Relaxed structures: Imm2 Cu2SnTe3(010) on P21/m Pt6Si5(001)

5 cells of Cu2SnTe3(010) on 6 of Pt6Si5(001), with [201] along [010]; the film is strained by +0.5% and −1.2% in the plane and +0.3% along its normal. The learned potential PET-MAD placed the film on the substrate, for up to three pairs of terminations. DFT then relaxed up to 6 Å on each side of the interface, with the rest of the substrate held and the rest of the film rigid, and the same atoms of each slab alone.

The interface (20 Cu, 72 Pt, 60 Si, 10 Sn and 30 Te atoms), relaxed in r2SCAN+rVV10:
192
Lattice="-10.5543 0 0 -3.5181 -12.3482 0 0 0 40.32" pbc="T T F"
Pt -11.43 -7.737 6.794
Pt -7.912 -7.737 6.794
Pt -4.394 -7.737 6.794
Pt -7.912 -1.562 6.794
Pt -4.394 -1.562 6.794
Pt -0.876 -1.562 6.794
Si -11.429 -11.56 6.916
Si -7.911 -11.56 6.916
Si -4.393 -11.56 6.916
Si -11.429 -5.386 6.916
Si -7.911 -5.386 6.916
Si -4.393 -5.386 6.916
Pt -13.19 -10.002 6.958
Pt -9.672 -10.002 6.958
Pt -6.153 -10.002 6.958
Pt -9.671 -3.828 6.958
Pt -6.153 -3.828 6.958
Pt -2.635 -3.828 6.958
Si -9.672 -7.988 8.331
Si -6.154 -7.988 8.331
Si -2.636 -7.988 8.331
Si -9.672 -1.814 8.331
Si -6.154 -1.814 8.331
Si -2.636 -1.814 8.331
Si -13.193 -10.777 9.166
Si -9.675 -10.777 9.166
Si -6.157 -10.777 9.166
Si -9.675 -4.603 9.166
Si -6.157 -4.603 9.166
Si -2.639 -4.603 9.166
Pt -11.436 -6.369 9.257
Pt -7.918 -6.369 9.257
Pt -4.4 -6.369 9.257
Pt -7.918 -0.195 9.257
Pt -4.4 -0.195 9.257
Pt -0.882 -0.195 9.257
Pt -11.436 -10.363 10.839
Pt -7.917 -10.363 10.839
Pt -4.399 -10.363 10.839
Pt -9.675 -8.084 10.766
Pt -6.157 -8.084 10.766
Pt -2.639 -8.084 10.766
Pt -11.436 -4.189 10.839
Pt -7.917 -4.189 10.839
Pt -4.399 -4.189 10.839
Pt -9.675 -1.91 10.766
Pt -6.157 -1.91 10.766
Pt -2.639 -1.91 10.766
Si -11.434 -6.623 11.688
Si -7.916 -6.623 11.688
Si -4.398 -6.623 11.688
Si -7.916 -0.448 11.688
Si -4.398 -0.448 11.688
Si -0.879 -0.448 11.688
Si -13.193 -9.724 12.546
Si -9.675 -9.724 12.546
Si -6.157 -9.724 12.546
Si -9.675 -3.55 12.546
Si -6.157 -3.55 12.546
Si -2.639 -3.55 12.546
Pt -9.675 -7.393 13.511
Pt -6.157 -7.393 13.511
Pt -2.639 -7.393 13.511
Pt -9.675 -1.218 13.511
Pt -6.157 -1.218 13.511
Pt -2.639 -1.218 13.511
Pt -11.434 -11.13 13.559
Pt -7.916 -11.13 13.559
Pt -4.398 -11.13 13.559
Pt -11.434 -4.956 13.559
Pt -7.916 -4.956 13.559
Pt -4.398 -4.956 13.559
Si -11.434 -8.799 14.524
Si -7.916 -8.799 14.524
Si -4.398 -8.799 14.524
Si -7.916 -2.625 14.524
Si -4.398 -2.625 14.524
Si -0.88 -2.625 14.524
Si -13.193 -11.9 15.383
Si -9.675 -11.9 15.383
Si -6.157 -11.9 15.383
Si -9.675 -5.726 15.383
Si -6.157 -5.726 15.383
Si -2.639 -5.726 15.383
Pt -9.72 -8.126 16.217
Pt -6.138 -8.137 16.21
Pt -2.612 -8.134 16.222
Pt -9.64 -1.962 16.221
Pt -6.187 -1.934 16.239
Pt -2.643 -1.943 16.23
Pt -11.425 -10.461 16.305
Pt -7.947 -10.434 16.297
Pt -4.385 -10.447 16.277
Pt -11.413 -4.267 16.275
Pt -7.912 -4.279 16.3
Pt -4.419 -4.255 16.287
Pt -6.191 -12.08 17.831
Si -7.926 -7.923 17.82
Si -4.385 -7.817 17.846
Pt -6.181 -5.98 17.844
Pt -2.644 -5.949 17.818
Si -0.858 -1.645 17.823
Pt -13.17 -12.15 17.857
Pt -9.685 -12.143 17.919
Si -11.426 -7.792 17.899
Pt -9.629 -5.996 17.878
Si -4.417 -1.658 17.856
Si -7.925 -1.642 17.917
Si -11.425 -4.388 18.648
Si -7.926 -10.567 18.749
Si -11.469 -10.541 18.739
Si -4.392 -10.507 18.651
Si -7.928 -4.383 18.717
Si -4.423 -4.357 18.677
Si -2.616 -0.828 19.979
Pt -11.445 -8.585 20.148
Pt -7.95 -8.619 20.09
Pt -4.397 -8.581 20.102
Si -6.197 -7.081 20.064
Si -2.635 -7.043 20.057
Pt -4.344 -2.406 20.128
Pt -0.953 -2.431 20.065
Si -9.756 -0.926 20.122
Pt -7.951 -2.452 20.168
Si -6.151 -0.939 20.157
Pt -13.33 -10.973 20.348
Si -9.657 -7.06 20.297
Pt -9.757 -4.717 20.319
Pt -6.13 -4.732 20.294
Pt -2.653 -4.737 20.253
Pt -9.718 -10.938 20.425
Pt -6.009 -10.908 20.379
Cu -11.522 -6.247 21.689
Cu -7.994 -0.297 21.719
Cu -7.5 -6.939 22.094
Te -7.764 -11.372 22.317
Te -11.738 -10.15 22.331
Cu -4.331 -10.174 22.264
Te -7.956 -4.323 22.29
Te -2.454 -3.162 22.262
Te -4.897 -7.612 22.628
Cu -4.465 -1.549 22.622
Sn -0.569 -0.93 24.233
Sn -3.703 -5.422 24.344
Sn -10.904 -8.091 24.499
Te -11.318 -5.277 24.486
Te -8.205 -0.431 24.512
Te -8.058 -7.542 24.629
Te -4.382 -10.448 24.835
Sn -7.187 -10.216 24.836
Sn -7.457 -3.069 24.872
Te -4.726 -2.634 24.91
Cu -10.872 -11.621 26.745
Te -4.606 -6.678 26.826
Cu -10.841 -4.185 26.822
Te -8.31 -11.641 26.947
Cu -3.698 -9.042 26.925
Cu -7.147 -6.638 26.89
Te -1.151 -1.798 26.901
Te -11.718 -9.227 26.964
Cu -3.668 -1.569 27
Te -8.324 -4.389 27.108
Te -4.72 -10.482 28.767
Te -8.238 -8.012 28.767
Te -11.756 -5.543 28.767
Te -4.72 -3.073 28.767
Te -8.238 -0.604 28.767
Cu -7.263 -10.365 28.889
Cu -10.781 -7.895 28.889
Cu -3.744 -5.425 28.889
Cu -7.263 -2.956 28.889
Cu -0.226 -0.486 28.889
Sn -10.878 -11.75 31.129
Te -8.046 -11.461 31.086
Sn -3.842 -9.28 31.129
Te -11.564 -8.991 31.086
Sn -7.36 -6.811 31.129
Te -4.528 -6.521 31.086
Sn -10.878 -4.341 31.129
Te -8.046 -4.052 31.086
Sn -3.841 -1.871 31.129
Te -1.01 -1.582 31.086
Cu -6.986 -9.986 32.827
Cu -10.504 -7.516 32.827
Cu -3.468 -5.047 32.827
Cu -6.986 -2.577 32.827
Cu -10.504 -0.107 32.827
Te -4.607 -10.331 33.547
Te -8.125 -7.861 33.547
Te -11.643 -5.392 33.547
Te -4.607 -2.922 33.547
Te -8.125 -0.453 33.547

The strained slab of Imm2 Cu2SnTe3(010) alone (20 Cu, 10 Sn and 30 Te atoms), relaxed in r2SCAN+rVV10:
60
Lattice="-10.5543 0 0 -3.5181 -12.3482 0 0 0 25.6" pbc="T T F"
Te -8.134 -11.581 7.138
Te -11.653 -9.111 7.138
Te -4.616 -6.641 7.138
Te -8.134 -4.172 7.138
Te -1.098 -1.702 7.138
Cu -10.503 -11.216 7.879
Cu -3.467 -8.746 7.88
Cu -6.985 -6.276 7.88
Cu -10.504 -3.807 7.879
Cu -3.467 -1.337 7.88
Sn -7.354 -10.511 9.541
Sn -10.872 -8.042 9.54
Sn -3.836 -5.572 9.541
Sn -7.354 -3.102 9.54
Sn -0.318 -0.633 9.54
Te -4.519 -10.223 9.608
Te -8.037 -7.753 9.608
Te -11.555 -5.284 9.608
Te -4.519 -2.814 9.608
Te -8.037 -0.344 9.608
Cu -10.772 -11.589 11.789
Cu -3.735 -9.119 11.789
Cu -7.253 -6.65 11.789
Cu -10.771 -4.18 11.789
Cu -3.735 -1.71 11.789
Te -8.231 -11.713 11.894
Te -11.749 -9.243 11.894
Te -4.712 -6.773 11.894
Te -8.23 -4.304 11.894
Te -1.194 -1.834 11.894
Te -4.719 -10.479 13.714
Te -8.237 -8.01 13.714
Te -11.755 -5.54 13.714
Te -4.719 -3.07 13.714
Te -8.237 -0.601 13.714
Cu -7.262 -10.362 13.835
Cu -10.78 -7.892 13.835
Cu -3.744 -5.423 13.835
Cu -7.262 -2.953 13.835
Cu -0.226 -0.483 13.835
Te -8.045 -11.458 16.032
Te -11.563 -8.988 16.032
Te -4.527 -6.519 16.032
Te -8.045 -4.049 16.032
Te -1.009 -1.579 16.032
Sn -10.877 -11.747 16.076
Sn -3.841 -9.278 16.076
Sn -7.359 -6.808 16.076
Sn -10.877 -4.338 16.076
Sn -3.841 -1.869 16.076
Cu -6.985 -9.983 17.773
Cu -10.503 -7.513 17.773
Cu -3.467 -5.044 17.773
Cu -6.985 -2.574 17.773
Cu -10.503 -0.105 17.773
Te -4.606 -10.328 18.493
Te -8.124 -7.859 18.493
Te -11.642 -5.389 18.493
Te -4.606 -2.919 18.493
Te -8.124 -0.45 18.493

The interface (20 Cu, 72 Pt, 60 Si, 10 Sn and 30 Te atoms), relaxed in r2SCAN+rVV10:
192
Lattice="-10.5543 0 0 -3.5181 -12.3482 0 0 0 40.32" pbc="T T F"
Si -9.671 -9.09 6.602
Si -6.152 -9.09 6.602
Si -2.634 -9.09 6.602
Si -9.671 -2.916 6.602
Si -6.152 -2.916 6.602
Si -2.634 -2.916 6.602
Si -13.189 -11.636 7.172
Si -9.671 -11.636 7.172
Si -6.153 -11.636 7.172
Pt -11.429 -7.432 7.187
Pt -7.911 -7.432 7.187
Pt -4.393 -7.432 7.187
Si -9.671 -5.461 7.172
Si -6.153 -5.461 7.172
Si -2.635 -5.461 7.172
Pt -7.911 -1.258 7.187
Pt -4.393 -1.258 7.187
Pt -0.875 -1.258 7.187
Pt -11.436 -11.421 8.896
Pt -7.918 -11.421 8.896
Pt -4.4 -11.421 8.896
Pt -11.436 -5.247 8.896
Pt -7.918 -5.247 8.896
Pt -4.4 -5.247 8.896
Pt -9.673 -9.023 8.972
Pt -6.155 -9.023 8.972
Pt -2.637 -9.023 8.972
Pt -9.673 -2.849 8.972
Pt -6.155 -2.849 8.972
Pt -2.637 -2.849 8.972
Si -11.431 -7.551 9.736
Si -7.913 -7.551 9.736
Si -4.395 -7.551 9.736
Si -7.913 -1.377 9.736
Si -4.395 -1.377 9.736
Si -0.877 -1.377 9.736
Si -13.192 -10.703 10.634
Si -9.673 -10.703 10.634
Si -6.155 -10.703 10.634
Si -9.673 -4.529 10.634
Si -6.155 -4.529 10.634
Si -2.637 -4.529 10.634
Pt -9.675 -8.341 11.623
Pt -6.157 -8.341 11.623
Pt -2.639 -8.341 11.623
Pt -9.675 -2.167 11.623
Pt -6.157 -2.167 11.623
Pt -2.639 -2.167 11.623
Pt -11.434 -12.078 11.671
Pt -7.916 -12.078 11.671
Pt -4.398 -12.078 11.671
Pt -11.434 -5.904 11.671
Pt -7.916 -5.904 11.671
Pt -4.398 -5.904 11.671
Si -11.434 -9.748 12.636
Si -7.916 -9.748 12.636
Si -4.398 -9.748 12.636
Si -11.434 -3.573 12.636
Si -7.916 -3.573 12.636
Si -4.398 -3.573 12.636
Si -9.675 -6.674 13.495
Si -6.157 -6.674 13.495
Si -2.639 -6.674 13.495
Si -9.675 -0.5 13.495
Si -6.157 -0.5 13.495
Si -2.639 -0.5 13.495
Pt -9.675 -9.066 14.324
Pt -6.157 -9.066 14.324
Pt -2.639 -9.066 14.324
Pt -9.675 -2.892 14.324
Pt -6.157 -2.892 14.324
Pt -2.639 -2.892 14.324
Pt -11.434 -11.395 14.399
Pt -7.916 -11.395 14.399
Pt -4.398 -11.395 14.399
Pt -11.434 -5.221 14.399
Pt -7.916 -5.221 14.399
Pt -4.398 -5.221 14.399
Si -0.879 -2.632 15.936
Si -11.421 -8.754 15.984
Si -7.933 -8.764 15.99
Si -4.399 -8.779 15.952
Pt -9.673 -6.9 15.957
Pt -6.164 -6.9 15.994
Pt -2.652 -6.914 15.98
Si -7.919 -2.627 15.972
Si -4.403 -2.615 15.962
Pt -2.639 -0.753 15.975
Pt -9.672 -0.747 15.985
Pt -6.167 -0.739 15.981
Si -11.435 -11.506 16.794
Si -7.917 -11.502 16.782
Si -4.394 -11.523 16.791
Si -11.435 -5.408 16.809
Si -7.922 -5.376 16.803
Si -4.416 -5.337 16.798
Pt -4.41 -9.593 18.141
Pt -11.44 -3.466 18.13
Pt -11.405 -9.597 18.191
Pt -7.912 -9.612 18.2
Pt -7.945 -3.475 18.18
Pt -4.41 -3.422 18.178
Si -6.149 -8.05 18.335
Si -9.681 -1.897 18.309
Si -6.189 -1.899 18.297
Si -2.643 -1.878 18.28
Pt -6.165 -11.887 18.436
Si -2.643 -8.08 18.383
Pt -13.201 -11.913 18.481
Pt -9.655 -11.903 18.489
Pt -9.658 -5.805 18.52
Pt -6.139 -5.718 18.542
Pt -2.683 -5.749 18.506
Si -9.659 -8.1 18.583
Pt -7.915 -1.26 19.997
Pt -0.89 -1.263 19.987
Pt -4.4 -1.215 20.051
Pt -7.796 -7.458 20.183
Pt -4.346 -7.369 20.16
Si -11.517 -5.097 20.248
Si -11.405 -11.285 20.335
Pt -11.617 -7.377 20.282
Pt -6.083 -9.981 20.411
Pt -13.209 -9.778 20.364
Si -7.969 -11.29 20.481
Si -7.991 -5.14 20.498
Pt -9.727 -3.602 20.458
Pt -2.729 -3.549 20.464
Si -4.414 -5.112 20.56
Pt -6.206 -3.651 20.555
Si -4.307 -11.434 20.702
Pt -9.677 -9.743 20.672
Cu -6.375 -5.828 22.132
Cu -2.941 -8.033 22.236
Te -9.783 -7.449 22.218
Te -0.935 -2.659 22.231
Te -6.143 -1.573 22.21
Te -5.704 -8.316 22.341
Cu -3.496 -1.882 22.413
Cu -10.736 -11.367 22.562
Cu -9.138 -4.878 22.651
Te -13.355 -11.009 22.893
Sn -6.938 -10.501 24.425
Sn -3.122 -5.127 24.386
Sn -10.496 -0.969 24.667
Te -6 -5.727 24.762
Sn -6.838 -3.032 24.781
Te -2.898 -1.05 24.789
Te -9.825 -11 24.938
Sn -10.541 -8.282 24.895
Te -2.774 -8.004 24.853
Te -9.544 -3.832 24.973
Cu -6.928 -7.043 26.915
Te -13.238 -11.867 27.036
Te -6.131 -9.473 26.989
Cu -3.579 -9.46 26.96
Cu -3.538 -2.117 27.049
Cu -10.713 -12.011 27.132
Te -9.478 -6.985 27.127
Te -2.566 -4.462 27.109
Cu -10.606 -4.711 27.158
Te -6.058 -1.932 27.218
Te -9.584 -10.611 28.923
Te -2.548 -8.141 28.923
Te -6.066 -5.671 28.923
Te -9.584 -3.201 28.923
Te -2.548 -0.732 28.923
Cu -7.041 -10.728 29.044
Cu -10.559 -8.258 29.044
Cu -3.523 -5.789 29.044
Cu -7.041 -3.319 29.044
Cu -10.559 -0.849 29.044
Te -13.294 -12.102 31.241
Te -6.258 -9.632 31.241
Te -9.776 -7.162 31.241
Te -2.739 -4.693 31.241
Te -6.258 -2.223 31.241
Sn -10.462 -11.812 31.285
Sn -3.426 -9.342 31.285
Sn -6.944 -6.873 31.285
Sn -10.462 -4.403 31.285
Sn -3.426 -1.933 31.285
Cu -7.317 -11.107 32.982
Cu -10.835 -8.637 32.982
Cu -3.799 -6.167 32.982
Cu -7.317 -3.698 32.982
Cu -10.835 -1.228 32.982
Te -9.697 -10.761 33.702
Te -2.661 -8.292 33.702
Te -6.179 -5.822 33.702
Te -9.697 -3.353 33.702
Te -2.661 -0.883 33.702

The interface (20 Cu, 72 Pt, 60 Si, 10 Sn and 30 Te atoms), relaxed in r2SCAN+rVV10:
192
Lattice="-10.5543 0 0 -3.5181 -12.3482 0 0 0 40.32" pbc="T T F"
Pt -11.425 -9.707 6.78
Pt -7.907 -9.707 6.78
Pt -4.389 -9.707 6.78
Si -9.665 -8.168 6.77
Si -6.147 -8.168 6.77
Si -2.629 -8.168 6.77
Pt -11.425 -3.533 6.78
Pt -7.907 -3.533 6.78
Pt -4.389 -3.533 6.78
Si -9.665 -1.994 6.77
Si -6.147 -1.994 6.77
Si -2.629 -1.994 6.77
Pt -13.187 -12.024 7.206
Pt -9.669 -12.024 7.206
Pt -6.151 -12.024 7.206
Pt -9.669 -5.85 7.206
Pt -6.151 -5.85 7.206
Pt -2.633 -5.85 7.206
Pt -11.433 -7.564 8.73
Pt -7.915 -7.564 8.73
Pt -4.397 -7.564 8.73
Pt -7.915 -1.39 8.73
Pt -4.397 -1.39 8.73
Pt -0.879 -1.39 8.73
Si -11.428 -11.399 8.777
Si -7.91 -11.399 8.777
Si -4.391 -11.399 8.777
Si -11.428 -5.225 8.777
Si -7.91 -5.225 8.777
Si -4.391 -5.225 8.777
Pt -13.189 -9.842 9.077
Pt -9.671 -9.842 9.077
Pt -6.152 -9.842 9.077
Pt -9.671 -3.668 9.077
Pt -6.152 -3.668 9.077
Pt -2.634 -3.668 9.077
Si -9.674 -7.902 10.432
Si -6.156 -7.902 10.432
Si -2.638 -7.902 10.432
Si -9.674 -1.727 10.432
Si -6.156 -1.727 10.432
Si -2.638 -1.727 10.432
Pt -11.435 -6.35 11.238
Pt -7.917 -6.35 11.238
Pt -4.399 -6.35 11.238
Pt -7.917 -0.176 11.238
Pt -4.399 -0.176 11.238
Pt -0.881 -0.176 11.238
Si -13.193 -10.658 11.275
Si -9.675 -10.658 11.275
Si -6.157 -10.658 11.275
Si -9.675 -4.484 11.275
Si -6.157 -4.484 11.275
Si -2.639 -4.484 11.275
Pt -9.675 -8.076 12.831
Pt -6.157 -8.076 12.831
Pt -2.639 -8.076 12.831
Pt -9.675 -1.902 12.831
Pt -6.157 -1.902 12.831
Pt -2.639 -1.902 12.831
Pt -11.434 -10.405 12.906
Pt -7.916 -10.405 12.906
Pt -4.398 -10.405 12.906
Pt -11.434 -4.231 12.906
Pt -7.916 -4.231 12.906
Pt -4.398 -4.231 12.906
Si -11.434 -6.623 13.735
Si -7.916 -6.623 13.735
Si -4.398 -6.623 13.735
Si -7.916 -0.448 13.735
Si -4.398 -0.448 13.735
Si -0.879 -0.448 13.735
Si -13.193 -9.724 14.594
Si -9.675 -9.724 14.594
Si -6.157 -9.724 14.594
Si -9.675 -3.55 14.594
Si -6.157 -3.55 14.594
Si -2.639 -3.55 14.594
Pt -6.174 -7.383 15.511
Pt -6.185 -1.227 15.548
Pt -7.91 -11.159 15.574
Pt -11.458 -11.139 15.583
Pt -4.397 -11.121 15.607
Pt -9.696 -7.386 15.566
Pt -2.616 -7.403 15.582
Pt -11.423 -4.957 15.615
Pt -7.934 -4.961 15.562
Pt -4.391 -4.983 15.562
Pt -9.68 -1.209 15.578
Pt -2.628 -1.223 15.607
Si -7.958 -8.838 16.504
Si -4.377 -2.668 16.513
Si -11.392 -8.784 16.625
Si -4.407 -8.745 16.571
Si -7.903 -2.593 16.623
Si -0.892 -2.588 16.595
Si -6.121 -5.767 17.401
Si -9.664 -12.021 17.454
Si -13.175 -11.882 17.505
Si -6.173 -11.873 17.475
Si -2.585 -5.809 17.474
Si -9.665 -5.727 17.468
Pt -6.341 -8.127 18.164
Pt -4.303 -4.374 18.244
Pt -7.86 -4.337 18.229
Pt -11.34 -10.5 18.266
Pt -8.021 -10.507 18.254
Pt -4.369 -10.392 18.284
Pt -9.476 -8.035 18.325
Pt -11.472 -4.26 18.3
Pt -5.938 -2.022 18.251
Pt -9.66 -1.846 18.308
Pt -2.553 -8.061 18.367
Pt -2.89 -1.79 18.405
Si -0.993 -2.115 19.739
Si -4.504 -8.063 19.793
Pt -5.934 -6.065 19.877
Si -7.847 -1.814 19.865
Pt -9.832 -12.335 20.002
Pt -6.235 -11.759 20.028
Si -11.312 -7.829 19.957
Pt -9.662 -5.902 20.027
Pt -13.004 -11.999 20.082
Si -7.817 -7.557 20.131
Pt -2.826 -5.861 20.186
Si -4.488 -1.673 20.195
Si -7.678 -9.891 20.505
Si -11.543 -10.138 20.638
Si -8.011 -4.069 20.592
Si -4.353 -4.075 20.625
Si -4.367 -10.507 20.7
Si -11.533 -4.496 20.745
Cu -4.431 -8.654 22.101
Cu -1.142 -2.598 22.105
Te -9.516 -10.622 22.179
Cu -9.703 -4.333 22.239
Cu -13.279 -10.629 22.337
Te -6.252 -4.87 22.289
Cu -5.247 -0.8 22.282
Te -2.711 -0.549 22.388
Te -2.255 -7.221 22.465
Te -9.335 -1.482 22.462
Sn -4.695 -10.857 24.243
Sn -8.443 -8.323 24.234
Te -5.539 -8.075 24.483
Te -9.051 -5.432 24.579
Sn -4.647 -3.684 24.645
Sn -11.84 -5.777 24.735
Te -1.763 -3.021 24.699
Te -12.322 -10.383 24.774
Te -5.511 -0.921 24.873
Sn -8.303 -0.797 24.966
Te -5.573 -11.892 26.835
Cu -4.711 -7.031 26.764
Cu -8.18 -4.502 26.827
Cu -8.124 -11.819 26.88
Te -9.023 -9.41 26.851
Cu -11.542 -9.305 27.037
Te -2.175 -7.066 27.024
Cu -1.15 -1.897 26.953
Te -5.659 -4.675 27.075
Te -9.203 -2.202 27.145
Te -12.657 -10.779 28.788
Te -5.621 -8.309 28.788
Te -9.139 -5.839 28.788
Te -2.103 -3.37 28.788
Te -5.621 -0.9 28.788
Cu -4.646 -10.661 28.91
Cu -8.164 -8.191 28.91
Cu -11.682 -5.722 28.91
Cu -4.646 -3.252 28.91
Cu -8.164 -0.783 28.91
Te -5.429 -11.757 31.107
Te -8.947 -9.287 31.107
Te -12.465 -6.818 31.107
Te -5.429 -4.348 31.107
Te -8.947 -1.879 31.107
Sn -8.261 -12.047 31.151
Sn -11.779 -9.577 31.151
Sn -4.742 -7.107 31.151
Sn -8.261 -4.638 31.151
Sn -1.224 -2.168 31.151
Cu -4.369 -10.282 32.848
Cu -7.887 -7.813 32.848
Cu -11.405 -5.343 32.848
Cu -4.369 -2.873 32.848
Cu -7.887 -0.404 32.848
Te -12.544 -10.628 33.568
Te -5.508 -8.158 33.568
Te -9.026 -5.688 33.568
Te -1.99 -3.219 33.568
Te -5.508 -0.749 33.568
